Relaxed structures from a DFT study of these cases:
- the etch step (*Ge)(*GeH)(*Si)SiH + H2O2(g) → (*Ge)(*GeH)SiH(OH) + *Si(OH) (H2O2 breaking the Si-Si back bond) on Si0.5Ge0.5(100)-(2×1), with one H on each dimer atom
- the etch step H2O2(g) → H2O (near the surface, with no covalent bond to it) + O (on the site's neighbour Si and a further Ge), with the surface's Si-Ge parted (the first reaction of H2O2 near the Si-Si back bond of (*Ge)(*GeH)(*Si)SiH) on Si0.5Ge0.5(100)-(2×1), with one H on each dimer atom

They can include metastable forms, forms that only their symmetry keeps from distorting, and reference structures, such as a clean host or a free molecule. Many lattices were held, and may come from another functional. Learned potentials proposed many of the starting structures, and made any amorphous part.

A slab (28 Ge, 26 H, 2 O and 28 Si atoms), relaxed in r2SCAN+rVV10 with the first 32 atoms held:
84
Lattice="11.0667 0 0 0 11.0667 0 0 0 27.5" pbc="T T F"
H 3.598 0.842 6.015
H 9.121 0.841 6.005
H 4.704 1.916 6.021
H 10.257 1.954 6.036
H 0.807 3.582 6.037
H 6.372 3.599 6.017
H 1.93 4.685 6.029
H 7.483 4.721 6.046
H 9.133 6.326 6.044
H 3.584 6.371 6
H 4.724 7.489 6.036
H 10.237 7.505 6.044
H 0.831 9.102 6.049
H 6.342 9.119 6.042
H 1.928 10.234 6.017
H 7.467 10.225 6.018
Ge 2.767 0 6.959
Ge 8.3 0 6.959
Si 0 2.767 6.959
Ge 5.533 2.767 6.959
Ge 2.767 5.533 6.959
Si 8.3 5.533 6.959
Si 0 8.3 6.959
Si 5.533 8.3 6.959
Si 1.383 1.383 8.343
Ge 6.917 1.383 8.343
Si 4.15 4.15 8.343
Ge 9.683 4.15 8.343
Si 1.383 6.917 8.343
Si 6.917 6.917 8.343
Ge 4.15 9.683 8.343
Ge 9.683 9.683 8.343
Si 2.724 2.806 9.674
Si 0.051 5.513 9.703
Ge 5.536 5.534 9.725
Ge 2.76 8.278 9.746
Si 8.248 8.303 9.689
Si 5.546 11.046 9.719
Ge -0.001 0.046 9.762
Ge 8.332 2.744 9.793
Ge 4.112 1.381 10.994
Ge 9.654 6.895 10.984
Si 1.367 4.125 11.131
Si 6.935 4.169 11.074
Si 1.404 9.707 11.057
Si 9.714 1.396 11.232
Ge 4.173 6.921 11.234
Ge 6.888 9.657 11.181
Ge 11.049 8.327 12.342
Ge 5.533 2.775 12.373
Si 8.267 5.554 12.38
Si 2.771 11.048 12.377
Si 0.038 2.762 12.574
Ge 2.735 5.488 12.612
Ge 8.328 11.053 12.631
Si 5.534 8.3 12.686
Si 1.451 1.29 13.821
Ge 6.826 1.431 13.941
Ge 9.633 4.228 13.85
Si 6.996 6.845 13.9
Ge 1.285 6.987 13.9
Si 9.774 9.604 13.892
Si 4.064 9.762 13.88
Ge 4.227 4.077 13.963
Si 4.987 0.453 15.124
Si 6.069 5.068 15.141
Si 10.551 6.034 15.12
Ge 8.846 7.774 15.135
Ge 2.207 8.882 15.128
Si 0.473 10.607 15.053
Ge 3.248 2.177 15.158
Ge 7.783 3.313 15.172
H 0.118 11.013 16.446
H 5.35 0.067 16.525
H 5.717 5.429 16.546
H 10.911 5.647 16.516
H 2.82 2.516 16.604
H 8.203 2.967 16.62
H 8.559 8.17 16.598
H 2.458 8.528 16.609
O 4.769 8.222 16.749
O 6.219 8.285 16.897
H 6.319 9.221 17.134
H 4.557 7.532 17.395

A slab (28 Ge, 26 H, 2 O and 28 Si atoms), relaxed in r2SCAN+rVV10 with the first 32 atoms held:
84
Lattice="11.0667 0 0 0 11.0667 0 0 0 27.5" pbc="T T F"
H 3.598 0.842 6.015
H 9.121 0.841 6.005
H 4.704 1.916 6.021
H 10.257 1.954 6.036
H 0.807 3.582 6.037
H 6.372 3.599 6.017
H 1.93 4.685 6.029
H 7.483 4.721 6.046
H 9.133 6.326 6.044
H 3.584 6.371 6
H 4.724 7.489 6.036
H 10.237 7.505 6.044
H 0.831 9.102 6.049
H 6.342 9.119 6.042
H 1.928 10.234 6.017
H 7.467 10.225 6.018
Ge 2.767 0 6.959
Ge 8.3 0 6.959
Si 0 2.767 6.959
Ge 5.533 2.767 6.959
Ge 2.767 5.533 6.959
Si 8.3 5.533 6.959
Si 0 8.3 6.959
Si 5.533 8.3 6.959
Si 1.383 1.383 8.343
Ge 6.917 1.383 8.343
Si 4.15 4.15 8.343
Ge 9.683 4.15 8.343
Si 1.383 6.917 8.343
Si 6.917 6.917 8.343
Ge 4.15 9.683 8.343
Ge 9.683 9.683 8.343
Si 2.722 2.807 9.671
Si 0.047 5.514 9.703
Ge 5.543 5.529 9.722
Ge 2.75 8.282 9.731
Si 8.254 8.3 9.691
Si 5.557 11.037 9.715
Ge 11.063 0.049 9.768
Ge 8.329 2.753 9.808
Ge 4.121 1.376 10.971
Ge 9.666 6.906 10.997
Si 1.351 4.12 11.126
Si 6.947 4.198 11.105
Si 1.412 9.712 11.055
Ge 4.151 6.912 11.193
Ge 6.892 9.64 11.185
Si 9.706 1.392 11.251
Ge 5.546 2.752 12.353
Si 8.279 5.607 12.431
Ge 0.021 8.313 12.355
Si 2.783 11.056 12.364
Si 0.022 2.775 12.593
Ge 2.739 5.472 12.583
Si 5.486 8.287 12.642
Ge 8.326 11.034 12.656
Si 1.467 1.302 13.802
Ge 6.824 1.422 13.947
Ge 4.171 4.002 13.911
Ge 9.621 4.257 13.897
Si 6.824 6.783 13.904
Ge 1.351 6.986 13.91
Si 9.87 9.645 13.895
Si 4.087 9.779 13.862
Si 4.995 0.448 15.143
Si 5.961 4.97 15.104
Ge 2.281 8.889 15.142
Si 0.556 10.63 15.054
Ge 3.24 2.147 15.151
Ge 7.754 3.307 15.182
Si 10.684 5.982 15.186
O 7.53 7.595 15.158
Ge 9.288 7.955 15.475
H 6.189 8.124 16.239
H 0.161 11.035 16.436
H 5.348 0.074 16.537
H 5.617 5.397 16.494
H 0.062 5.515 16.532
H 2.801 2.54 16.579
H 8.152 2.967 16.636
O 5.317 8.37 16.597
H 2.601 8.539 16.607
H 9.249 8.447 16.94
H 5.045 7.604 17.111

A slab (28 Ge, 26 H, 2 O and 28 Si atoms), relaxed in r2SCAN+rVV10 with the first 32 atoms held:
84
Lattice="11.0667 0 0 0 11.0667 0 0 0 27.5" pbc="T T F"
H 3.598 0.842 6.015
H 9.121 0.841 6.005
H 4.704 1.916 6.021
H 10.257 1.954 6.036
H 0.807 3.582 6.037
H 6.372 3.599 6.017
H 1.93 4.685 6.029
H 7.483 4.721 6.046
H 9.133 6.326 6.044
H 3.584 6.371 6
H 4.724 7.489 6.036
H 10.237 7.505 6.044
H 0.831 9.102 6.049
H 6.342 9.119 6.042
H 1.928 10.234 6.017
H 7.467 10.225 6.018
Ge 2.767 0 6.959
Ge 8.3 0 6.959
Si 0 2.767 6.959
Ge 5.533 2.767 6.959
Ge 2.767 5.533 6.959
Si 8.3 5.533 6.959
Si 0 8.3 6.959
Si 5.533 8.3 6.959
Si 1.383 1.383 8.343
Ge 6.917 1.383 8.343
Si 4.15 4.15 8.343
Ge 9.683 4.15 8.343
Si 1.383 6.917 8.343
Si 6.917 6.917 8.343
Ge 4.15 9.683 8.343
Ge 9.683 9.683 8.343
Si 2.723 2.808 9.672
Si 0.053 5.512 9.705
Ge 5.533 5.535 9.726
Ge 2.756 8.279 9.746
Si 8.256 8.3 9.69
Si 5.551 11.044 9.719
Ge 11.065 0.046 9.764
Ge 8.332 2.741 9.791
Ge 4.114 1.383 10.987
Ge 9.663 6.897 10.993
Si 1.367 4.125 11.135
Si 6.937 4.168 11.067
Si 1.398 9.703 11.063
Si 9.715 1.397 11.236
Ge 4.167 6.925 11.232
Ge 6.904 9.659 11.179
Ge 5.535 2.775 12.366
Si 8.271 5.549 12.372
Ge 11.052 8.326 12.369
Si 2.768 11.054 12.366
Si 0.036 2.764 12.581
Ge 2.732 5.491 12.615
Ge 8.343 11.05 12.642
Si 5.543 8.301 12.668
Si 1.453 1.288 13.822
Ge 6.833 1.435 13.934
Ge 9.633 4.236 13.857
Si 6.992 6.837 13.878
Ge 1.282 6.976 13.931
Si 9.777 9.6 13.929
Si 4.084 9.778 13.853
Ge 4.232 4.083 13.952
Si 4.982 0.474 15.106
Ge 3.246 2.193 15.147
Si 6.072 5.068 15.136
Si 10.526 6.045 15.149
Ge 2.245 8.884 15.118
Si 0.494 10.605 15.08
Ge 7.782 3.314 15.17
Ge 8.802 7.778 15.155
O 5.554 8.307 16.407
H 5.325 0.117 16.52
H 5.722 5.438 16.536
H 10.881 5.636 16.54
H 0.163 11.012 16.477
H 2.821 2.525 16.596
H 8.193 2.959 16.618
H 4.617 8.106 16.572
H 8.393 8.151 16.591
H 2.642 8.539 16.583
H 5.939 9.768 17.53
O 5.953 8.812 17.708

A slab (28 Ge, 26 H, 2 O and 28 Si atoms), relaxed in r2SCAN+rVV10 with the first 32 atoms held:
84
Lattice="11.0667 0 0 0 11.0667 0 0 0 27.5" pbc="T T F"
H 3.598 0.842 6.015
H 9.121 0.841 6.005
H 4.704 1.916 6.021
H 10.257 1.954 6.036
H 0.807 3.582 6.037
H 6.372 3.599 6.017
H 1.93 4.685 6.029
H 7.483 4.721 6.046
H 9.133 6.326 6.044
H 3.584 6.371 6
H 4.724 7.489 6.036
H 10.237 7.505 6.044
H 0.831 9.102 6.049
H 6.342 9.119 6.042
H 1.928 10.234 6.017
H 7.467 10.225 6.018
Ge 2.767 0 6.959
Ge 8.3 0 6.959
Si 0 2.767 6.959
Ge 5.533 2.767 6.959
Ge 2.767 5.533 6.959
Si 8.3 5.533 6.959
Si 0 8.3 6.959
Si 5.533 8.3 6.959
Si 1.383 1.383 8.343
Ge 6.917 1.383 8.343
Si 4.15 4.15 8.343
Ge 9.683 4.15 8.343
Si 1.383 6.917 8.343
Si 6.917 6.917 8.343
Ge 4.15 9.683 8.343
Ge 9.683 9.683 8.343
Si 2.725 2.808 9.675
Si 0.055 5.511 9.705
Ge 5.532 5.533 9.725
Ge 2.755 8.277 9.745
Si 8.257 8.301 9.69
Si 5.55 11.046 9.719
Ge 11.064 0.046 9.764
Ge 8.332 2.741 9.791
Ge 4.117 1.385 10.993
Ge 9.665 6.897 10.991
Si 1.369 4.124 11.137
Si 6.933 4.163 11.069
Si 1.396 9.701 11.061
Si 9.714 1.398 11.236
Ge 4.162 6.919 11.229
Ge 6.907 9.666 11.178
Ge 5.541 2.771 12.381
Si 8.278 5.541 12.365
Ge 11.053 8.323 12.371
Si 2.767 11.051 12.362
Si 0.034 2.765 12.581
Ge 2.728 5.489 12.624
Si 5.537 8.304 12.651
Ge 8.34 11.061 12.651
Si 1.442 1.277 13.819
Si 4.082 9.774 13.843
Ge 9.624 4.229 13.863
Si 6.985 6.834 13.85
Ge 1.285 6.982 13.939
Si 9.781 9.606 13.925
Ge 6.833 1.439 13.963
Ge 4.23 4.08 13.964
Si 4.997 0.44 15.129
Ge 3.254 2.158 15.13
Si 6.071 5.082 15.138
Si 10.521 6.044 15.143
Ge 8.795 7.778 15.13
Ge 2.266 8.875 15.136
Si 0.505 10.589 15.084
Ge 7.779 3.325 15.201
H 5.321 0.021 16.52
H 5.718 5.527 16.517
H 10.859 5.649 16.542
H 0.164 11.011 16.475
H 2.815 2.496 16.587
H 8.217 2.99 16.641
H 8.365 8.151 16.568
H 2.669 8.535 16.589
H 4.517 2.848 17.559
O 5.474 2.982 17.667
O 5.805 1.854 18.526
H 6.044 2.326 19.335

A slab (28 Ge, 26 H, 2 O and 28 Si atoms), relaxed in r2SCAN+rVV10 with the first 32 atoms held:
84
Lattice="11.0667 0 0 0 11.0667 0 0 0 27.5" pbc="T T F"
H 3.598 0.842 6.015
H 9.121 0.841 6.005
H 4.704 1.916 6.021
H 10.257 1.954 6.036
H 0.807 3.582 6.037
H 6.372 3.599 6.017
H 1.93 4.685 6.029
H 7.483 4.721 6.046
H 9.133 6.326 6.044
H 3.584 6.371 6
H 4.724 7.489 6.036
H 10.237 7.505 6.044
H 0.831 9.102 6.049
H 6.342 9.119 6.042
H 1.928 10.234 6.017
H 7.467 10.225 6.018
Ge 2.767 0 6.959
Ge 8.3 0 6.959
Si 0 2.767 6.959
Ge 5.533 2.767 6.959
Ge 2.767 5.533 6.959
Si 8.3 5.533 6.959
Si 0 8.3 6.959
Si 5.533 8.3 6.959
Si 1.383 1.383 8.343
Ge 6.917 1.383 8.343
Si 4.15 4.15 8.343
Ge 9.683 4.15 8.343
Si 1.383 6.917 8.343
Si 6.917 6.917 8.343
Ge 4.15 9.683 8.343
Ge 9.683 9.683 8.343
Si 2.722 2.808 9.673
Si 0.053 5.513 9.705
Ge 5.533 5.534 9.726
Ge 2.756 8.279 9.746
Si 8.255 8.301 9.69
Si 5.55 11.045 9.718
Ge 11.065 0.046 9.763
Ge 8.332 2.742 9.792
Ge 4.115 1.384 10.987
Ge 9.662 6.898 10.993
Si 1.367 4.127 11.135
Si 6.935 4.167 11.07
Si 1.397 9.703 11.061
Si 9.714 1.398 11.234
Ge 4.166 6.921 11.232
Ge 6.901 9.659 11.178
Ge 5.532 2.775 12.37
Si 8.27 5.551 12.374
Ge 11.054 8.324 12.369
Si 2.765 11.056 12.363
Si 0.036 2.764 12.578
Ge 2.731 5.491 12.62
Ge 8.337 11.053 12.639
Si 5.538 8.302 12.666
Si 1.449 1.288 13.82
Si 4.069 9.771 13.849
Ge 6.831 1.435 13.939
Ge 9.63 4.231 13.855
Si 6.98 6.834 13.878
Ge 1.291 6.985 13.936
Si 9.783 9.613 13.918
Ge 4.228 4.081 13.958
Si 4.977 0.47 15.101
Ge 3.24 2.188 15.15
Si 6.062 5.072 15.143
Si 10.537 6.035 15.141
Ge 8.818 7.771 15.118
Ge 2.249 8.882 15.143
Si 0.499 10.602 15.075
Ge 7.775 3.32 15.171
O 5.531 8.261 16.446
H 5.32 0.065 16.506
H 5.718 5.452 16.539
H 10.868 5.643 16.542
H 0.155 11.026 16.464
H 2.818 2.514 16.6
H 8.191 2.968 16.618
H 8.462 8.16 16.581
H 2.63 8.556 16.601
H 5.348 9.204 16.598
H 6.988 7.814 17.553
O 6.037 7.873 17.751

A slab (28 Ge, 26 H, 2 O and 28 Si atoms), relaxed in r2SCAN+rVV10 with the first 32 atoms held:
84
Lattice="11.0667 0 0 0 11.0667 0 0 0 25" pbc="T T F"
H 3.598 0.842 6.015
H 9.121 0.841 6.005
H 4.704 1.916 6.021
H 10.257 1.954 6.036
H 0.807 3.582 6.037
H 6.372 3.599 6.016
H 1.93 4.685 6.029
H 7.483 4.721 6.046
H 9.133 6.326 6.044
H 3.584 6.371 6
H 4.724 7.489 6.036
H 10.237 7.505 6.044
H 0.831 9.102 6.049
H 6.342 9.119 6.042
H 1.928 10.234 6.016
H 7.467 10.225 6.018
Ge 2.767 0 6.959
Ge 8.3 0 6.959
Si 0 2.767 6.959
Ge 5.533 2.767 6.959
Ge 2.767 5.533 6.959
Si 8.3 5.533 6.959
Si 0 8.3 6.959
Si 5.533 8.3 6.959
Si 1.383 1.383 8.343
Ge 6.917 1.383 8.343
Si 4.15 4.15 8.343
Ge 9.683 4.15 8.343
Si 1.383 6.917 8.343
Si 6.917 6.917 8.343
Ge 4.15 9.683 8.343
Ge 9.683 9.683 8.343
Si 5.539 0.006 9.702
Si 2.725 2.811 9.683
Si 0.058 5.509 9.726
Ge 5.536 5.526 9.727
Ge 2.766 8.256 9.743
Si 8.266 8.291 9.681
Ge 11.062 0.048 9.762
Ge 8.321 2.749 9.795
Ge 4.123 1.4 11.009
Ge 9.643 6.88 11.017
Si 1.4 9.685 11.033
Si 6.909 4.15 11.09
Ge 6.928 9.707 11.105
Si 9.716 1.416 11.229
Si 1.397 4.133 11.171
Ge 4.18 6.904 11.242
Si 2.753 11.043 12.332
Ge 5.54 2.766 12.44
Si 8.232 5.522 12.409
Ge 0.011 8.302 12.355
Si 0.024 2.779 12.588
Si 5.556 8.385 12.558
Ge 8.353 11.051 12.617
Ge 2.794 5.463 12.7
Si 1.408 1.241 13.78
Si 7.05 7.034 13.781
Si 4.076 9.768 13.8
Ge 9.607 4.236 13.901
Ge 1.299 6.967 13.942
Si 9.827 9.628 13.88
Ge 6.851 1.379 13.962
Ge 4.217 3.974 14.098
O 6.07 6.259 14.912
Si 4.975 0.404 15.111
Ge 3.171 2.051 15.13
Ge 8.862 7.851 15.1
Ge 2.275 8.869 15.114
Si 0.515 10.582 15.063
Si 10.524 6.066 15.157
Ge 7.899 3.155 15.28
H 5.945 6.731 15.749
Si 5.805 4.198 15.914
H 0.161 11.008 16.449
H 8.344 8.226 16.51
H 5.31 11.018 16.493
H 2.736 2.367 16.58
H 8.535 2.559 16.563
H 10.848 5.689 16.564
H 2.701 8.546 16.566
H 5.375 2.983 16.713
O 5.715 5.355 17.124
H 5.461 4.981 17.972

A slab (28 Ge, 26 H, 2 O and 28 Si atoms), relaxed in r2SCAN+rVV10 with the first 32 atoms held:
84
Lattice="11.0667 0 0 0 11.0667 0 0 0 25" pbc="T T F"
H 3.598 0.842 6.015
H 9.121 0.841 6.005
H 4.704 1.916 6.021
H 10.257 1.954 6.036
H 0.807 3.582 6.037
H 6.372 3.599 6.016
H 1.93 4.685 6.029
H 7.483 4.721 6.046
H 9.133 6.326 6.044
H 3.584 6.371 6
H 4.724 7.489 6.036
H 10.237 7.505 6.044
H 0.831 9.102 6.049
H 6.342 9.119 6.042
H 1.928 10.234 6.016
H 7.467 10.225 6.018
Ge 2.767 0 6.959
Ge 8.3 0 6.959
Si 0 2.767 6.959
Ge 5.533 2.767 6.959
Ge 2.767 5.533 6.959
Si 8.3 5.533 6.959
Si 0 8.3 6.959
Si 5.533 8.3 6.959
Si 1.383 1.383 8.343
Ge 6.917 1.383 8.343
Si 4.15 4.15 8.343
Ge 9.683 4.15 8.343
Si 1.383 6.917 8.343
Si 6.917 6.917 8.343
Ge 4.15 9.683 8.343
Ge 9.683 9.683 8.343
Si 5.536 0.015 9.7
Si 2.726 2.811 9.686
Si 0.064 5.507 9.725
Ge 5.536 5.523 9.728
Ge 2.766 8.253 9.744
Si 8.267 8.291 9.678
Ge 11.06 0.048 9.762
Ge 8.317 2.749 9.798
Ge 4.124 1.407 11.02
Ge 9.649 6.88 11.01
Si 1.397 9.682 11.03
Si 6.9 4.143 11.098
Ge 6.933 9.721 11.09
Si 9.712 1.415 11.23
Si 1.4 4.132 11.178
Ge 4.178 6.895 11.245
Si 2.746 11.043 12.327
Si 8.233 5.525 12.393
Ge 0.009 8.299 12.354
Ge 5.538 2.765 12.473
Si 5.555 8.402 12.526
Si 0.017 2.78 12.588
Ge 8.351 11.05 12.62
Ge 2.803 5.448 12.722
Si 7.048 7.05 13.737
Si 1.399 1.238 13.775
Si 4.077 9.769 13.786
Ge 9.596 4.241 13.897
Ge 1.292 6.959 13.941
Si 9.819 9.618 13.88
Ge 6.846 1.362 13.982
Ge 4.224 3.958 14.162
O 6.022 6.245 14.798
Si 4.969 0.38 15.131
Ge 3.156 2.015 15.147
Ge 8.84 7.844 15.098
Ge 2.272 8.867 15.101
Si 0.508 10.577 15.057
Si 10.51 6.068 15.157
Ge 7.913 3.136 15.287
H 5.494 6.826 15.359
Si 5.827 4.144 16.001
H 0.163 10.999 16.446
H 8.326 8.225 16.506
H 5.292 10.943 16.494
H 2.669 2.303 16.589
H 8.571 2.561 16.565
H 10.835 5.686 16.563
H 2.706 8.547 16.554
O 5.475 2.81 16.967
H 5.739 5.269 16.969
H 4.814 2.937 17.653
